Relaxed structures: Fm-3m Au(111) on P21/m TiS3(001)

12 cells of Au(111) on 5 of TiS3(001), with [1-21] along [100]; the film is strained by −0.9% and −2.5% in the plane and +2.3% along its normal. The learned potential PET-MAD placed the film on the substrate, for up to three pairs of terminations. DFT then relaxed up to 6 Å on each side of the interface, with the rest of the substrate held and the rest of the film rigid, and the same atoms of each slab alone.

The interface (Au60S90Ti30), relaxed in r2SCAN+rVV10:
180
Lattice="0 4.9879 0 -17.0142 0 0 0 0 50.4" pbc="T T F"
S -16.169 1.92 7.342
S -12.767 1.92 7.342
S -9.364 1.92 7.342
S -5.961 1.92 7.342
S -2.558 1.92 7.342
S -16.159 4.876 7.338
S -12.756 4.876 7.338
S -9.353 4.876 7.338
S -5.95 4.876 7.338
S -2.547 4.876 7.338
Ti -14.462 0.905 8.838
Ti -11.059 0.905 8.838
Ti -7.656 0.905 8.838
Ti -4.253 0.905 8.838
Ti -0.851 0.905 8.838
S -14.462 3.399 9.738
S -11.059 3.399 9.738
S -7.656 3.399 9.738
S -4.253 3.399 9.738
S -0.85 3.399 9.738
S -16.163 0.9 10.601
S -12.76 0.9 10.601
S -9.357 0.9 10.601
S -5.954 0.9 10.601
S -2.551 0.9 10.601
Ti -16.163 3.394 11.497
Ti -12.761 3.394 11.497
Ti -9.358 3.394 11.497
Ti -5.955 3.394 11.497
Ti -2.552 3.394 11.497
S -14.462 2.369 12.986
S -11.059 2.369 12.986
S -7.656 2.369 12.986
S -4.253 2.369 12.986
S -0.851 2.369 12.986
S -14.462 4.398 13.013
S -11.059 4.398 13.013
S -7.656 4.398 13.013
S -4.253 4.398 13.013
S -0.851 4.398 13.013
S -16.163 1.03 16.048
S -12.761 1.03 16.048
S -9.358 1.03 16.048
S -5.955 1.03 16.048
S -2.552 1.03 16.048
S -16.163 3.06 16.075
S -12.761 3.06 16.075
S -9.358 3.06 16.075
S -5.955 3.06 16.075
S -2.552 3.06 16.075
Ti -14.462 2.034 17.564
Ti -11.059 2.034 17.564
Ti -7.656 2.034 17.564
Ti -4.253 2.034 17.564
Ti -0.851 2.034 17.564
S -14.462 4.532 18.461
S -11.059 4.532 18.461
S -7.656 4.532 18.461
S -4.253 4.532 18.461
S -0.851 4.532 18.461
S -16.163 2.034 19.337
S -12.761 2.034 19.337
S -9.358 2.034 19.337
S -5.955 2.034 19.337
S -2.552 2.034 19.337
Ti -16.163 4.531 20.234
Ti -12.761 4.531 20.234
Ti -9.358 4.531 20.234
Ti -5.955 4.531 20.234
Ti -2.552 4.531 20.234
S -14.462 3.506 21.723
S -11.059 3.506 21.723
S -7.656 3.506 21.723
S -4.253 3.506 21.723
S -0.851 3.506 21.723
S -14.462 0.547 21.75
S -11.059 0.547 21.75
S -7.656 0.547 21.75
S -4.253 0.547 21.75
S -0.851 0.547 21.75
S -16.163 2.167 24.784
S -12.761 2.167 24.784
S -9.358 2.167 24.784
S -5.955 2.167 24.784
S -2.552 2.167 24.784
S -16.163 4.196 24.812
S -12.761 4.196 24.812
S -9.358 4.196 24.812
S -5.955 4.196 24.812
S -2.552 4.196 24.812
Ti -14.462 3.171 26.3
Ti -11.059 3.171 26.3
Ti -7.656 3.171 26.3
Ti -4.253 3.171 26.3
Ti -0.851 3.171 26.3
S -14.461 0.679 27.191
S -11.06 0.679 27.191
S -7.656 0.678 27.191
S -4.253 0.678 27.191
S -0.852 0.678 27.191
S -16.163 3.17 28.076
S -12.761 3.163 28.077
S -9.357 3.167 28.076
S -5.955 3.175 28.077
S -2.552 3.177 28.077
Ti -16.163 0.676 28.952
Ti -12.76 0.657 28.956
Ti -9.358 0.667 28.953
Ti -5.954 0.691 28.954
Ti -2.553 0.697 28.956
S -4.267 1.728 30.45
S -14.424 1.676 30.487
S -11.08 1.668 30.49
S -7.712 1.699 30.473
S -0.803 1.713 30.464
S -14.504 4.623 30.458
S -11.035 4.614 30.45
S -7.602 4.647 30.476
S -4.242 4.675 30.491
S -0.895 4.66 30.483
Au -16.916 1.944 33.316
Au -14.08 1.946 33.289
Au -11.245 1.946 33.286
Au -8.409 1.945 33.302
Au -5.573 1.942 33.345
Au -15.496 4.428 33.325
Au -9.828 4.43 33.34
Au -6.992 4.425 33.3
Au -4.155 4.423 33.289
Au -1.319 4.424 33.293
Au -2.737 1.941 33.355
Au -12.662 4.432 33.359
Au -5.571 0.246 35.727
Au -2.738 0.244 35.727
Au -16.919 0.251 35.732
Au -14.084 0.254 35.748
Au -8.403 0.253 35.736
Au -15.493 2.743 35.734
Au -12.661 2.735 35.729
Au -9.829 2.739 35.731
Au -6.997 2.748 35.742
Au -1.314 2.749 35.748
Au -11.242 0.253 35.752
Au -4.156 2.749 35.755
Au -15.497 1.068 38.132
Au -12.661 1.068 38.132
Au -9.826 1.068 38.132
Au -6.99 1.068 38.132
Au -4.154 1.068 38.132
Au -1.319 1.068 38.132
Au -16.915 3.562 38.132
Au -14.079 3.562 38.132
Au -11.243 3.562 38.132
Au -8.408 3.562 38.132
Au -5.572 3.562 38.132
Au -2.736 3.562 38.132
Au -16.915 1.906 40.566
Au -14.079 1.906 40.566
Au -11.243 1.906 40.566
Au -8.408 1.906 40.566
Au -5.572 1.906 40.566
Au -2.736 1.906 40.566
Au -15.497 4.4 40.566
Au -12.661 4.4 40.566
Au -9.825 4.4 40.566
Au -6.99 4.4 40.566
Au -4.154 4.4 40.566
Au -1.318 4.4 40.566
Au -16.913 0.244 43.061
Au -14.078 0.244 43.061
Au -11.242 0.244 43.061
Au -8.406 0.244 43.061
Au -5.57 0.244 43.061
Au -2.735 0.244 43.061
Au -15.495 2.738 43.061
Au -12.66 2.738 43.061
Au -9.824 2.738 43.061
Au -6.988 2.738 43.061
Au -4.153 2.738 43.061
Au -1.317 2.738 43.061

The strained slab of Fm-3m Au(111) alone (Au60), relaxed in r2SCAN+rVV10:
60
Lattice="0 4.9879 0 -17.0142 0 0 0 0 23.04" pbc="T T F"
Au -16.913 1.942 6.685
Au -14.078 1.942 6.684
Au -11.242 1.942 6.685
Au -8.406 1.942 6.685
Au -5.571 1.942 6.685
Au -2.735 1.942 6.685
Au -15.496 4.436 6.685
Au -12.66 4.436 6.685
Au -9.824 4.436 6.685
Au -6.989 4.436 6.684
Au -4.153 4.436 6.684
Au -1.317 4.436 6.685
Au -16.912 0.284 9.133
Au -14.076 0.284 9.133
Au -11.24 0.284 9.133
Au -8.405 0.285 9.134
Au -5.569 0.285 9.133
Au -2.733 0.284 9.133
Au -15.494 2.778 9.133
Au -12.658 2.778 9.134
Au -9.822 2.779 9.133
Au -6.987 2.779 9.133
Au -4.151 2.779 9.134
Au -1.315 2.778 9.134
Au -15.491 1.113 11.524
Au -12.655 1.113 11.524
Au -9.819 1.113 11.524
Au -6.984 1.113 11.524
Au -4.148 1.113 11.524
Au -1.312 1.113 11.524
Au -16.909 3.607 11.524
Au -14.073 3.607 11.524
Au -11.237 3.607 11.524
Au -8.402 3.607 11.524
Au -5.566 3.607 11.524
Au -2.73 3.607 11.524
Au -16.908 1.952 13.957
Au -14.073 1.952 13.957
Au -11.237 1.952 13.957
Au -8.401 1.952 13.957
Au -5.566 1.952 13.957
Au -2.73 1.952 13.957
Au -15.491 4.446 13.957
Au -12.655 4.446 13.957
Au -9.819 4.446 13.957
Au -6.983 4.446 13.957
Au -4.148 4.446 13.957
Au -1.312 4.446 13.957
Au -16.907 0.29 16.453
Au -14.071 0.29 16.453
Au -11.236 0.29 16.453
Au -8.4 0.29 16.453
Au -5.564 0.29 16.453
Au -2.728 0.29 16.453
Au -15.489 2.784 16.453
Au -12.653 2.784 16.453
Au -9.818 2.784 16.453
Au -6.982 2.784 16.453
Au -4.146 2.784 16.453
Au -1.311 2.784 16.453
